Relaxed structures from a DFT study of P substituting for Co at the coincidence interface of Si-terminated CoSi2(111) with N-terminated WC-type TaN(0001)

They can include metastable forms and reference structures, such as a clean host or a free molecule. Learned potentials proposed many of the starting structures, and made any amorphous part.

A periodic cell (Co34N48PSi70Ta36), relaxed in r2SCAN with the first 45 atoms held:
189
Lattice="9.3964 3.255 0 -7.5171 6.51 0 -0.7754 0.2275 25.0582" pbc="T T T"
Ta 1.243 6.477 20.294
Ta -1.62 7.061 20.345
Ta -4.402 7.584 20.32
Ta 0.317 9.251 20.282
Ta 0.34 1.654 20.4
Ta -2.516 2.176 20.389
Ta 5.021 3.206 20.403
Ta 2.19 3.766 20.399
Ta -0.641 4.386 20.411
Ta -3.502 4.877 20.402
Ta -6.312 5.417 20.385
Ta 4.037 5.917 20.4
N -1.221 1.073 21.616
N 5.325 4.849 21.649
N 1.466 8.096 21.562
N -2.223 3.815 21.657
N -5.101 4.271 21.656
N -0.349 6.086 21.668
N -5.903 7.038 21.727
N -1.121 8.677 21.718
N 3.455 2.626 21.77
N 0.604 3.313 21.799
N 2.375 5.402 21.755
N -3.159 6.54 21.75
Si 0.085 7.573 22.545
Si -4.241 7.507 22.83
Si 1.646 4.193 22.98
Si -0.588 0.895 23.198
Si -2.207 4.074 23.346
Si 5.314 4.475 23.313
Si 3.679 7.435 23.266
Co -2.213 6.383 23.612
Co -6.064 6.495 23.664
Co 6.92 2.899 23.793
Co 3.489 3.047 23.754
Co 1.75 6.306 23.801
Co -0.223 3.015 23.899
Co -4.011 3.235 24.411
Si -0.274 5.268 24.539
Si -4.089 5.486 24.519
Si 1.522 8.485 24.531
Si -2.158 1.924 24.7
Si 1.625 2.029 24.684
Si 3.479 5.184 24.723
Si -2.314 8.387 24.719
Si -5.228 6.037 0.987
Si -1.396 5.998 0.985
Si 2.33 6.014 1.031
Si 0.401 9.226 1.045
Si 0.468 2.748 1.106
Si 4.2 2.757 1.089
Si 6.044 5.886 1.448
Co -3.317 4.871 1.684
Co 0.445 4.926 1.785
Co 2.305 8.183 1.761
Co -1.415 1.613 1.887
Co 2.346 1.637 1.864
Co 4.14 4.877 1.928
Co -1.466 8.121 1.868
Si 0.469 0.553 2.62
Si -1.413 3.83 2.615
Si -3.327 7.016 2.616
Si 0.441 7.072 2.608
Si 4.15 7.099 2.615
Si 6.067 3.746 2.671
Si 2.272 3.798 2.655
Si -3.337 4.852 4.078
Si 0.425 4.869 4.123
Si 2.296 8.128 4.105
Si -1.458 1.6 4.18
Si 2.315 1.604 4.165
Si 4.159 4.844 4.204
Si -1.448 8.101 4.166
Co 0.423 0.522 4.909
Co -1.46 3.78 4.894
Co 6.053 3.767 4.931
Co -3.32 7 4.898
Co 0.442 7.023 4.907
Co 4.164 7.032 4.897
Co 2.278 3.768 4.951
Si -5.218 5.939 5.636
Si 0.407 2.683 5.707
Si 4.174 2.671 5.676
Si -1.437 5.933 5.685
Si 2.293 5.935 5.72
Si 6.052 5.944 5.669
Si 0.422 9.189 5.663
Si 0.381 0.499 7.191
Si -1.446 3.724 7.18
Si 2.285 3.747 7.226
Si 6.055 3.734 7.201
Si -3.311 7.018 7.175
Si 0.423 6.993 7.198
Si 4.124 6.961 7.192
Co -5.243 5.914 7.919
Co 4.193 2.676 7.991
Co -1.431 5.902 8.021
Co 6.045 5.889 7.977
Co 0.41 9.16 7.956
Co 0.401 2.653 8.051
Co 2.253 5.869 8.078
Si -3.356 4.819 8.44
Si 2.316 1.567 8.576
Si 2.269 8.062 8.718
Si -1.485 1.538 8.78
Si 4.153 4.838 8.8
Si -1.463 8.076 8.762
Si 0.413 4.787 8.876
Si 6.052 5.812 10.249
Si -5.353 5.856 10.18
Si 0.369 9.155 10.187
Si 0.277 2.642 10.307
Si 4.267 2.741 10.261
Si -1.361 5.901 10.291
Si 2.23 5.815 10.391
Co -3.381 4.851 10.585
P 2.297 1.581 10.893
Co 2.217 8.039 10.989
Co -1.466 1.454 11.142
Co 4.197 4.851 11.124
Co -1.457 8.085 11.089
Co 0.306 4.614 11.408
Si -1.744 3.716 11.632
Si -3.256 6.825 11.588
Si 4.235 7.121 11.614
Si 0.38 7.027 11.856
Si 6.064 3.722 11.999
Si 2.371 3.914 12.267
Si -7.434 6.616 12.254
N 1.532 8.185 13.036
N -1.206 1.069 13.13
N -1.293 8.785 13.109
N 0.736 3.391 13.209
N 5.303 4.793 13.18
N -0.201 6.043 13.174
N -6.075 7.036 13.239
N 3.327 2.797 13.326
N -2.179 3.812 13.277
N -5.026 4.299 13.274
N -3.21 6.546 13.259
N 2.513 5.34 13.37
Ta 0.292 1.692 14.549
Ta -2.505 2.173 14.519
Ta -0.606 4.39 14.517
Ta -3.454 4.888 14.529
Ta -1.586 7.084 14.478
Ta -4.455 7.614 14.524
Ta 0.282 9.232 14.509
Ta 4.96 3.239 14.571
Ta -6.273 5.407 14.556
Ta 4.081 5.943 14.561
Ta 1.291 6.527 14.565
Ta 2.172 3.817 14.737
N -1.27 1.102 16.008
N -2.201 3.806 16.004
N -5.019 4.338 16.02
N 5.319 4.877 16.034
N -0.321 5.986 15.999
N -3.152 6.52 15.99
N -5.984 7.064 16.023
N 1.554 8.153 16.017
N -1.268 8.678 15.995
N 3.432 2.702 16.081
N 0.583 3.278 16.07
N 2.507 5.446 16.087
Ta 1.236 6.52 17.449
Ta -1.587 7.055 17.426
Ta 0.298 9.234 17.425
Ta 0.291 1.638 17.469
Ta -2.52 2.181 17.46
Ta 5.002 3.256 17.472
Ta 2.175 3.799 17.518
Ta -0.655 4.353 17.466
Ta -3.462 4.883 17.455
Ta -6.279 5.428 17.453
Ta 4.068 5.969 17.483
Ta -4.404 7.589 17.451
N 1.552 8.142 18.848
N -1.257 1.108 18.881
N 3.444 2.706 18.909
N 0.603 3.271 18.925
N -2.214 3.813 18.917
N -5.042 4.335 18.912
N 5.317 4.87 18.918
N 2.496 5.413 18.9
N -0.344 5.98 18.87
N -3.156 6.499 18.878
N -5.979 7.048 18.895
N -1.265 8.676 18.866

A periodic cell (Co34N48PSi70Ta36), relaxed in r2SCAN with the first 45 atoms held:
189
Lattice="9.3964 3.255 0 -7.5171 6.51 0 -0.7754 0.2275 25.0582" pbc="T T T"
Ta 1.243 6.477 20.294
Ta -1.62 7.061 20.345
Ta -4.402 7.584 20.32
Ta 0.317 9.251 20.282
Ta 0.34 1.654 20.4
Ta -2.516 2.176 20.389
Ta 5.021 3.206 20.403
Ta 2.19 3.766 20.399
Ta -0.641 4.386 20.411
Ta -3.502 4.877 20.402
Ta -6.312 5.417 20.385
Ta 4.037 5.917 20.4
N -1.221 1.073 21.616
N 5.325 4.849 21.649
N 1.466 8.096 21.562
N -2.223 3.815 21.657
N -5.101 4.271 21.656
N -0.349 6.086 21.668
N -5.903 7.038 21.727
N -1.121 8.677 21.718
N 3.455 2.626 21.77
N 0.604 3.313 21.799
N 2.375 5.402 21.755
N -3.159 6.54 21.75
Si 0.085 7.573 22.545
Si -4.241 7.507 22.83
Si 1.646 4.193 22.98
Si -0.588 0.895 23.198
Si -2.207 4.074 23.346
Si 5.314 4.475 23.313
Si 3.679 7.435 23.266
Co -2.213 6.383 23.612
Co -6.064 6.495 23.664
Co 6.92 2.899 23.793
Co 3.489 3.047 23.754
Co 1.75 6.306 23.801
Co -0.223 3.015 23.899
Co -4.011 3.235 24.411
Si -0.274 5.268 24.539
Si -4.089 5.486 24.519
Si 1.522 8.485 24.531
Si -2.158 1.924 24.7
Si 1.625 2.029 24.684
Si 3.479 5.184 24.723
Si -2.314 8.387 24.719
Si -1.393 6.024 0.981
Si 2.334 6.047 1.027
Si -5.221 6.063 0.987
Si 0.397 9.255 1.045
Si 0.461 2.776 1.104
Si 4.194 2.787 1.088
Si 6.047 5.925 1.453
Co -3.303 4.91 1.689
Co 0.448 4.957 1.773
Co 2.311 8.223 1.757
Co -1.421 1.64 1.892
Co 2.336 1.669 1.861
Co 4.143 4.913 1.929
Co -1.475 8.161 1.863
Si 0.464 0.592 2.64
Si 2.273 3.836 2.65
Si -1.406 3.861 2.616
Si -3.334 7.063 2.611
Si 0.442 7.116 2.562
Si 4.16 7.147 2.606
Si 6.061 3.787 2.691
Si -3.319 4.921 4.071
Si 0.428 4.929 4.1
Si 2.315 8.215 4.097
Si -1.463 1.649 4.186
Si 2.294 1.674 4.154
Si 4.156 4.924 4.205
Si -1.478 8.187 4.156
Co 0.441 7.118 4.827
Co -1.442 3.822 4.9
Co 2.27 3.826 4.95
Co -3.362 7.082 4.893
Co 4.199 7.132 4.883
Co 0.425 0.601 4.956
Co 6.03 3.844 4.973
Si -1.442 6.021 5.548
Si 2.302 6.037 5.599
Si 4.155 2.745 5.71
Si -5.234 6.022 5.713
Si 6.057 6.02 5.696
Si 0.416 9.269 5.661
Si 0.414 2.746 5.758
Si 4.158 7.121 7.15
Si 0.435 7.151 7.106
Si 0.395 0.602 7.246
Si -1.442 3.789 7.172
Si 2.277 3.802 7.216
Si 6.032 3.826 7.243
Si -3.4 7.141 7.164
Co -1.452 6.063 7.792
Co 2.299 6.034 7.877
Co 0.391 9.269 7.967
Co 4.126 2.726 8.077
Co -3.352 2.779 8.057
Co -5.273 6.007 8.093
Co 0.42 2.758 8.207
Si -3.285 5 8.361
Si 0.393 5.002 8.453
Si 4.133 4.936 8.565
Si -1.48 8.144 8.738
Si -1.473 1.61 8.82
Si 2.222 8.142 8.771
Si 2.281 1.631 8.906
Si -1.517 5.856 10.068
Si 2.104 5.932 10.117
Si 0.328 9.128 10.197
Si 6.078 5.734 10.295
Si 4.145 2.477 10.354
Si -5.46 5.995 10.365
Si 0.431 2.349 10.5
Co -3.503 4.695 10.47
Co 0.364 4.569 10.596
P 4.026 4.783 10.887
Co 2.017 7.92 11.136
Co -1.481 8.033 11.08
Co -1.53 1.413 11.173
Co 2.409 1.511 11.5
Si -1.673 3.748 11.589
Si -3.291 6.63 11.596
Si 4.124 7.153 11.632
Si 0.182 6.522 11.69
Si 6.065 3.664 12.081
Si 1.921 3.876 12.243
Si -7.462 6.604 12.263
N 1.614 8.243 13.146
N -1.282 8.737 13.125
N -1.219 1.048 13.153
N 3.228 2.742 13.175
N 5.362 4.775 13.25
N -6.056 7.087 13.17
N -2.134 3.801 13.254
N -5.02 4.266 13.274
N 2.44 5.305 13.296
N -0.28 6.029 13.273
N -3.155 6.47 13.28
N 0.663 3.312 13.377
Ta -2.502 2.153 14.537
Ta -3.451 4.854 14.533
Ta 4.066 5.894 14.532
Ta 1.275 6.531 14.538
Ta -1.589 7.077 14.519
Ta -4.445 7.591 14.503
Ta 0.289 9.209 14.526
Ta 0.293 1.67 14.588
Ta 4.94 3.209 14.554
Ta -0.626 4.37 14.569
Ta -6.249 5.402 14.551
Ta 2.169 3.787 14.721
N -1.272 1.087 16.028
N -2.205 3.788 16.023
N -5.021 4.311 16.016
N 5.312 4.857 16.027
N -0.32 5.984 16.016
N -3.154 6.5 15.996
N -5.972 7.054 16.026
N 1.563 8.142 16.009
N -1.277 8.676 16.008
N 3.428 2.676 16.062
N 0.595 3.259 16.098
N 2.504 5.432 16.066
Ta 1.238 6.511 17.443
Ta -1.589 7.046 17.436
Ta -4.404 7.576 17.449
Ta 0.297 9.224 17.43
Ta 0.292 1.626 17.482
Ta -2.523 2.17 17.466
Ta 4.998 3.246 17.468
Ta 2.178 3.79 17.514
Ta -0.653 4.343 17.482
Ta -3.466 4.87 17.459
Ta -6.276 5.416 17.451
Ta 4.064 5.957 17.474
N 1.553 8.134 18.847
N -1.259 1.103 18.887
N 3.443 2.7 18.907
N 0.607 3.267 18.93
N -2.215 3.807 18.922
N -5.042 4.327 18.911
N 5.314 4.863 18.917
N 2.495 5.408 18.898
N -0.342 5.976 18.874
N -3.157 6.492 18.881
N -5.976 7.041 18.897
N -1.267 8.672 18.868

A periodic cell (Co34N48PSi70Ta36), relaxed in r2SCAN with the first 45 atoms held:
189
Lattice="9.3964 3.255 0 -7.5171 6.51 0 -0.7754 0.2275 25.0582" pbc="T T T"
Ta 1.243 6.477 20.294
Ta -1.62 7.061 20.345
Ta -4.402 7.584 20.32
Ta 0.317 9.251 20.282
Ta 0.34 1.654 20.4
Ta -2.516 2.176 20.389
Ta 5.021 3.206 20.403
Ta 2.19 3.766 20.399
Ta -0.641 4.386 20.411
Ta -3.502 4.877 20.402
Ta -6.312 5.417 20.385
Ta 4.037 5.917 20.4
N -1.221 1.073 21.616
N 5.325 4.849 21.649
N 1.466 8.096 21.562
N -2.223 3.815 21.657
N -5.101 4.271 21.656
N -0.349 6.086 21.668
N -5.903 7.038 21.727
N -1.121 8.677 21.718
N 3.455 2.626 21.77
N 0.604 3.313 21.799
N 2.375 5.402 21.755
N -3.159 6.54 21.75
Si 0.085 7.573 22.545
Si -4.241 7.507 22.83
Si 1.646 4.193 22.98
Si -0.588 0.895 23.198
Si -2.207 4.074 23.346
Si 5.314 4.475 23.313
Si 3.679 7.435 23.266
Co -2.213 6.383 23.612
Co -6.064 6.495 23.664
Co 6.92 2.899 23.793
Co 3.489 3.047 23.754
Co 1.75 6.306 23.801
Co -0.223 3.015 23.899
Co -4.011 3.235 24.411
Si -0.274 5.268 24.539
Si -4.089 5.486 24.519
Si 1.522 8.485 24.531
Si -2.158 1.924 24.7
Si 1.625 2.029 24.684
Si 3.479 5.184 24.723
Si -2.314 8.387 24.719
Si -1.41 6.014 0.986
Si 2.313 6.026 1.03
Si -5.241 6.05 0.987
Si 0.383 9.241 1.048
Si 0.445 2.764 1.105
Si 4.184 2.772 1.093
Si 6.013 5.91 1.452
Co -3.331 4.898 1.691
Co 0.424 4.94 1.788
Co 2.29 8.198 1.756
Co -1.446 1.631 1.889
Co 2.32 1.656 1.861
Co 4.117 4.892 1.937
Co -1.487 8.145 1.871
Si 0.44 0.571 2.614
Si -1.439 3.848 2.62
Si -3.354 7.047 2.619
Si 0.422 7.095 2.591
Si 4.132 7.123 2.62
Si 2.248 3.816 2.66
Si 6.037 3.771 2.698
Si -3.376 4.895 4.082
Si 0.379 4.893 4.126
Si 2.269 8.163 4.098
Si -1.514 1.622 4.185
Si 2.255 1.644 4.16
Si 4.114 4.885 4.215
Si -1.503 8.152 4.17
Co 0.369 0.549 4.903
Co -1.514 3.795 4.907
Co -3.39 7.06 4.901
Co 0.405 7.067 4.875
Co 4.142 7.081 4.902
Co 2.231 3.799 4.96
Co 5.989 3.812 4.981
Si -1.492 5.985 5.589
Si 0.358 2.703 5.711
Si 4.113 2.719 5.732
Si -5.276 5.986 5.673
Si 2.259 5.98 5.68
Si 5.994 5.981 5.732
Si 0.369 9.227 5.669
Si 0.315 0.529 7.188
Si -1.52 3.739 7.188
Si 2.218 3.753 7.235
Si 4.075 7.042 7.184
Si -3.435 7.114 7.179
Si 0.391 7.076 7.157
Si 5.957 3.807 7.256
Co -1.499 5.994 7.857
Co 2.24 5.938 8.01
Co -5.339 5.98 7.988
Co 0.323 9.208 7.97
Co 0.341 2.643 8.06
Co 4.067 2.728 8.101
Co 5.959 5.983 8.117
Si -3.402 4.954 8.376
Si 0.331 4.865 8.541
Si -1.562 8.142 8.734
Si -1.56 1.571 8.812
Si 2.18 8.118 8.758
Si 2.24 1.592 8.866
Si 4.074 4.846 8.857
Si -1.635 5.995 10.082
Si 2.287 5.944 10.24
Si 0.279 9.135 10.214
Si 0.349 2.337 10.338
Si -5.433 5.913 10.266
Si 4.013 2.686 10.416
Si 5.9 5.7 10.362
Co -3.42 4.717 10.505
P 0.294 4.677 10.827
Co -1.578 8.04 11.043
Co 2.039 7.964 11.097
Co -1.563 1.442 11.162
Co 2.226 1.454 11.281
Co 3.939 4.945 11.401
Si -1.796 3.668 11.614
Si -3.407 6.714 11.604
Si 4.185 7.187 11.634
Si 0.17 6.84 11.776
Si 5.969 3.648 11.971
Si -7.449 6.644 12.239
Si 2.138 3.636 12.252
N 1.598 8.242 13.106
N -1.29 8.757 13.101
N -1.189 1.071 13.153
N 5.306 4.761 13.171
N 2.527 5.259 13.208
N -0.266 6.059 13.246
N -6.041 7.106 13.161
N 3.308 2.741 13.333
N 0.719 3.317 13.332
N -2.13 3.82 13.272
N -5.002 4.315 13.283
N -3.169 6.503 13.28
Ta -2.498 2.161 14.506
Ta -0.593 4.384 14.542
Ta -3.438 4.873 14.54
Ta -6.248 5.418 14.543
Ta 4.078 5.921 14.52
Ta 1.303 6.532 14.514
Ta -1.576 7.083 14.513
Ta -4.429 7.588 14.543
Ta 0.297 9.222 14.505
Ta 0.304 1.676 14.579
Ta 4.956 3.215 14.565
Ta 2.186 3.802 14.73
N -1.27 1.095 16.01
N -2.191 3.794 16.01
N -5.014 4.324 16.012
N 5.319 4.87 16.016
N -0.306 5.988 16
N -3.143 6.506 16.006
N -5.971 7.058 16.032
N 1.567 8.146 15.998
N -1.263 8.679 16.006
N 3.438 2.692 16.084
N 0.603 3.267 16.088
N 2.521 5.448 16.057
Ta -6.273 5.421 17.449
Ta 1.246 6.516 17.434
Ta -1.579 7.051 17.434
Ta 0.303 9.228 17.423
Ta 0.296 1.632 17.477
Ta -2.517 2.175 17.456
Ta 5.007 3.252 17.471
Ta 2.183 3.798 17.516
Ta -0.646 4.347 17.472
Ta -3.458 4.874 17.459
Ta 4.072 5.965 17.469
Ta -4.399 7.582 17.457
N 1.556 8.137 18.844
N -1.256 1.105 18.882
N 3.447 2.705 18.91
N 0.608 3.269 18.927
N -2.211 3.809 18.918
N -5.039 4.33 18.91
N 5.318 4.869 18.915
N 2.499 5.414 18.896
N -0.337 5.978 18.869
N -3.152 6.494 18.882
N -5.976 7.044 18.897
N -1.262 8.674 18.867

A periodic cell (Co34N48PSi70Ta36), relaxed in r2SCAN with the first 45 atoms held:
189
Lattice="9.3964 3.255 0 -7.5171 6.51 0 -0.7754 0.2275 25.0582" pbc="T T T"
Ta 1.243 6.477 20.294
Ta -1.62 7.061 20.345
Ta -4.402 7.584 20.32
Ta 0.317 9.251 20.282
Ta 0.34 1.654 20.4
Ta -2.516 2.176 20.389
Ta 5.021 3.206 20.403
Ta 2.19 3.766 20.399
Ta -0.641 4.386 20.411
Ta -3.502 4.877 20.402
Ta -6.312 5.417 20.385
Ta 4.037 5.917 20.4
N -1.221 1.073 21.616
N 5.325 4.849 21.649
N 1.466 8.096 21.562
N -2.223 3.815 21.657
N -5.101 4.271 21.656
N -0.349 6.086 21.668
N -5.903 7.038 21.727
N -1.121 8.677 21.718
N 3.455 2.626 21.77
N 0.604 3.313 21.799
N 2.375 5.402 21.755
N -3.159 6.54 21.75
Si 0.085 7.573 22.545
Si -4.241 7.507 22.83
Si 1.646 4.193 22.98
Si -0.588 0.895 23.198
Si -2.207 4.074 23.346
Si 5.314 4.475 23.313
Si 3.679 7.435 23.266
Co -2.213 6.383 23.612
Co -6.064 6.495 23.664
Co 6.92 2.899 23.793
Co 3.489 3.047 23.754
Co 1.75 6.306 23.801
Co -0.223 3.015 23.899
Co -4.011 3.235 24.411
Si -0.274 5.268 24.539
Si -4.089 5.486 24.519
Si 1.522 8.485 24.531
Si -2.158 1.924 24.7
Si 1.625 2.029 24.684
Si 3.479 5.184 24.723
Si -2.314 8.387 24.719
Si -5.213 6.043 0.986
Si -1.383 6.004 0.979
Si 2.342 6.02 1.03
Si 0.41 9.229 1.044
Si 0.47 2.748 1.107
Si 4.203 2.765 1.09
Si 6.065 5.891 1.449
Co -3.294 4.88 1.683
Co 0.458 4.929 1.774
Co 2.327 8.194 1.757
Co -1.404 1.605 1.898
Co 2.348 1.644 1.863
Co 4.157 4.887 1.934
Co -1.462 8.134 1.865
Si 0.48 0.556 2.647
Si -1.393 3.827 2.609
Si -3.321 7.03 2.607
Si 0.459 7.087 2.565
Si 4.175 7.112 2.61
Si 2.289 3.805 2.657
Si 6.075 3.756 2.697
Si -3.305 4.864 4.064
Si 0.456 4.864 4.101
Si 2.343 8.16 4.099
Si -1.443 1.579 4.188
Si 2.311 1.62 4.157
Si 4.179 4.866 4.209
Si -1.448 8.135 4.159
Co 0.481 7.054 4.833
Co -1.425 3.749 4.893
Co -3.342 7.026 4.892
Co 4.222 7.072 4.893
Co 0.445 0.54 4.965
Co 2.298 3.767 4.962
Co 6.051 3.783 4.986
Si -1.412 5.961 5.476
Si 2.341 5.965 5.641
Si 4.179 2.685 5.729
Si -5.217 5.956 5.719
Si 6.073 5.953 5.71
Si 0.439 9.204 5.671
Si 0.446 2.679 5.762
Si 0.509 7.046 7.108
Si -1.419 3.664 7.165
Si 2.33 3.719 7.234
Si 4.18 7.019 7.167
Si -3.389 7.067 7.159
Si 0.417 0.517 7.256
Si 6.039 3.785 7.256
Co -1.408 5.927 7.692
Co 2.374 5.926 7.952
Co 0.41 9.17 7.98
Co 4.157 2.653 8.123
Co -5.242 5.929 8.105
Co 6.047 5.939 8.102
Co 0.437 2.666 8.209
Si -3.263 4.907 8.293
Si 0.457 4.912 8.43
Si -1.455 8.017 8.518
Si -1.471 1.533 8.832
Si 4.168 4.816 8.84
Si 2.256 8.026 8.79
Si 2.3 1.548 8.932
Si -1.472 5.568 9.928
Si 2.305 5.773 10.24
Si 0.404 9.085 10.202
Si 6.028 5.667 10.35
Si 4.023 2.689 10.4
Co -3.462 4.669 10.415
Si -5.482 5.903 10.373
Si 0.405 2.274 10.502
Co 0.379 4.492 10.573
P -1.512 7.763 10.813
Co 2.028 7.871 11.137
Co -1.547 1.307 11.183
Co 4.188 4.811 11.31
Co 2.396 1.45 11.489
Si -1.665 3.653 11.574
Si -3.379 6.535 11.592
Si 4.172 7.075 11.631
Si 0.305 6.41 11.676
Si 6.015 3.597 12.067
Si 1.937 3.811 12.215
Si -7.468 6.571 12.275
N -1.208 1.047 13.176
N 3.215 2.736 13.213
N -2.135 3.808 13.232
N 5.285 4.789 13.172
N -0.298 6.063 13.241
N -6.057 7.083 13.17
N 1.613 8.248 13.162
N -1.294 8.807 13.235
N -5.02 4.29 13.272
N 2.441 5.277 13.261
N -3.139 6.503 13.266
N 0.65 3.31 13.365
Ta -2.516 2.169 14.508
Ta -3.45 4.869 14.522
Ta 4.054 5.922 14.531
Ta 1.276 6.551 14.517
Ta -1.588 7.1 14.517
Ta -4.443 7.598 14.516
Ta 0.286 9.23 14.55
Ta 0.29 1.678 14.586
Ta 4.92 3.234 14.574
Ta -0.631 4.384 14.552
Ta -6.242 5.413 14.557
Ta 2.155 3.799 14.713
N -1.28 1.1 16.023
N -2.207 3.797 16.008
N -5.021 4.321 16.014
N 5.302 4.874 16.021
N -0.321 5.994 16.003
N -3.154 6.511 15.996
N -5.975 7.062 16.029
N 1.563 8.148 16.01
N -1.282 8.695 16.016
N 3.417 2.691 16.071
N 0.589 3.268 16.093
N 2.5 5.444 16.059
Ta 1.236 6.517 17.438
Ta -1.59 7.055 17.436
Ta 0.295 9.231 17.434
Ta 0.289 1.633 17.481
Ta -2.527 2.178 17.459
Ta 4.993 3.255 17.472
Ta 2.172 3.799 17.512
Ta -0.656 4.351 17.475
Ta -3.466 4.878 17.455
Ta -6.277 5.423 17.453
Ta 4.061 5.966 17.471
Ta -4.406 7.584 17.451
N 1.553 8.137 18.847
N -1.262 1.109 18.886
N 3.44 2.705 18.908
N 0.603 3.271 18.929
N -2.217 3.81 18.919
N -5.042 4.331 18.91
N 5.313 4.87 18.917
N 2.493 5.413 18.896
N -0.343 5.979 18.872
N -3.157 6.496 18.881
N -5.978 7.045 18.898
N -1.269 8.676 18.87

A periodic cell (Co34N48PSi70Ta36), relaxed in r2SCAN with the first 45 atoms held:
189
Lattice="9.3964 3.255 0 -7.5171 6.51 0 -0.7754 0.2275 25.0582" pbc="T T T"
Ta 1.243 6.477 20.294
Ta -1.62 7.061 20.345
Ta -4.402 7.584 20.32
Ta 0.317 9.251 20.282
Ta 0.34 1.654 20.4
Ta -2.516 2.176 20.389
Ta 5.021 3.206 20.403
Ta 2.19 3.766 20.399
Ta -0.641 4.386 20.411
Ta -3.502 4.877 20.402
Ta -6.312 5.417 20.385
Ta 4.037 5.917 20.4
N -1.221 1.073 21.616
N 5.325 4.849 21.649
N 1.466 8.096 21.562
N -2.223 3.815 21.657
N -5.101 4.271 21.656
N -0.349 6.086 21.668
N -5.903 7.038 21.727
N -1.121 8.677 21.718
N 3.455 2.626 21.77
N 0.604 3.313 21.799
N 2.375 5.402 21.755
N -3.159 6.54 21.75
Si 0.085 7.573 22.545
Si -4.241 7.507 22.83
Si 1.646 4.193 22.98
Si -0.588 0.895 23.198
Si -2.207 4.074 23.346
Si 5.314 4.475 23.313
Si 3.679 7.435 23.266
Co -2.213 6.383 23.612
Co -6.064 6.495 23.664
Co 6.92 2.899 23.793
Co 3.489 3.047 23.754
Co 1.75 6.306 23.801
Co -0.223 3.015 23.899
Co -4.011 3.235 24.411
Si -0.274 5.268 24.539
Si -4.089 5.486 24.519
Si 1.522 8.485 24.531
Si -2.158 1.924 24.7
Si 1.625 2.029 24.684
Si 3.479 5.184 24.723
Si -2.314 8.387 24.719
Si -1.366 6.035 0.981
Si -5.196 6.077 0.986
Si 2.36 6.058 1.03
Si 0.432 9.266 1.042
Si 0.487 2.792 1.101
Si 4.223 2.8 1.087
Si 6.096 5.94 1.454
Co -3.275 4.924 1.689
Co 0.479 4.972 1.778
Co 2.346 8.235 1.761
Co -1.382 1.651 1.893
Co 2.37 1.69 1.855
Co 4.184 4.931 1.924
Co -1.433 8.178 1.861
Si 0.507 0.612 2.628
Si -1.366 3.878 2.622
Si -3.295 7.083 2.578
Si 0.484 7.131 2.576
Si 4.2 7.16 2.604
Si 6.104 3.807 2.691
Si 2.314 3.858 2.651
Si 2.366 1.719 4.146
Si -3.248 4.954 4.065
Si 0.495 4.959 4.104
Si 2.388 8.244 4.105
Si -1.401 1.693 4.178
Si 4.232 4.952 4.2
Si -1.373 8.228 4.155
Co -3.259 7.136 4.84
Co 0.485 0.656 4.933
Co -1.379 3.857 4.91
Co 0.531 7.14 4.85
Co 4.282 7.152 4.882
Co 2.346 3.868 4.955
Co 6.113 3.886 4.978
Si -1.371 6.059 5.544
Si -5.135 6.071 5.599
Si 2.399 6.062 5.642
Si -3.257 2.795 5.732
Si 4.24 2.795 5.707
Si 0.496 9.306 5.658
Si 0.49 2.808 5.757
Si -3.247 7.209 7.11
Si 0.549 7.167 7.117
Si 4.298 7.154 7.149
Si 0.467 0.716 7.216
Si -1.356 3.844 7.188
Si 2.399 3.86 7.228
Si 6.125 3.898 7.256
Co -1.341 6.096 7.791
Co -5.144 6.162 7.876
Co 2.469 6.065 7.952
Co 0.497 9.299 7.962
Co -3.247 2.835 8.135
Co 4.245 2.788 8.068
Co 0.503 2.831 8.228
Si -3.24 5.082 8.364
Si 0.525 5.07 8.476
Si 2.425 8.256 8.479
Si -1.405 8.166 8.734
Si -1.368 1.639 8.843
Si 4.281 4.915 8.836
Si 2.399 1.728 8.887
Si -1.375 5.856 10.049
Si -5.022 6.056 10.119
Si 2.423 5.745 10.229
Si 0.362 9.151 10.181
Si 4.274 2.651 10.38
Si 6.177 5.688 10.363
Si 0.514 2.37 10.508
Co -3.27 4.68 10.471
Co 0.518 4.631 10.621
P 2.456 8.076 10.752
Co -1.328 7.968 11.056
Co -1.399 1.346 11.204
Co 4.26 4.884 11.262
Co 2.521 1.49 11.4
Si -1.516 3.704 11.612
Si -3.123 6.65 11.596
Si 4.449 7.092 11.634
Si 0.194 6.495 11.796
Si 6.085 3.622 12.002
Si 1.966 3.811 12.233
Si -7.529 6.462 12.348
N 5.295 4.769 13.139
N -6.081 7.028 13.134
N -1.3 8.741 13.123
N -1.238 1.033 13.194
N 3.215 2.709 13.176
N -2.119 3.78 13.249
N -5.046 4.286 13.264
N 2.432 5.27 13.278
N -0.341 5.984 13.324
N -3.156 6.459 13.283
N 1.503 8.224 13.25
N 0.652 3.281 13.37
Ta -2.533 2.146 14.508
Ta 4.909 3.204 14.524
Ta -3.458 4.845 14.531
Ta 4.048 5.898 14.522
Ta 1.264 6.524 14.536
Ta -1.611 7.072 14.539
Ta -4.462 7.57 14.496
Ta 0.283 1.645 14.577
Ta -0.634 4.35 14.586
Ta -6.269 5.381 14.564
Ta 0.243 9.212 14.576
Ta 2.154 3.772 14.716
N -1.289 1.086 16.029
N -2.216 3.778 16.021
N -5.031 4.303 16.013
N 5.291 4.855 16.011
N -0.332 5.973 16.026
N -3.168 6.489 15.998
N -5.985 7.039 16.021
N 1.545 8.132 16.024
N -1.303 8.673 16.019
N 3.415 2.671 16.058
N 0.586 3.245 16.096
N 2.491 5.425 16.059
Ta 1.229 6.503 17.447
Ta -1.599 7.041 17.442
Ta -4.413 7.571 17.447
Ta 0.284 9.22 17.441
Ta 0.283 1.619 17.481
Ta -2.535 2.165 17.461
Ta 4.986 3.243 17.463
Ta 2.169 3.784 17.511
Ta -0.661 4.336 17.485
Ta -3.474 4.863 17.459
Ta -6.285 5.41 17.455
Ta 4.054 5.952 17.469
N 1.548 8.13 18.85
N -1.265 1.103 18.886
N 3.438 2.698 18.905
N 0.602 3.262 18.93
N -2.221 3.803 18.921
N -5.046 4.323 18.911
N 5.307 4.861 18.914
N 2.491 5.404 18.897
N -0.347 5.972 18.877
N -3.163 6.489 18.882
N -5.981 7.038 18.898
N -1.277 8.67 18.871
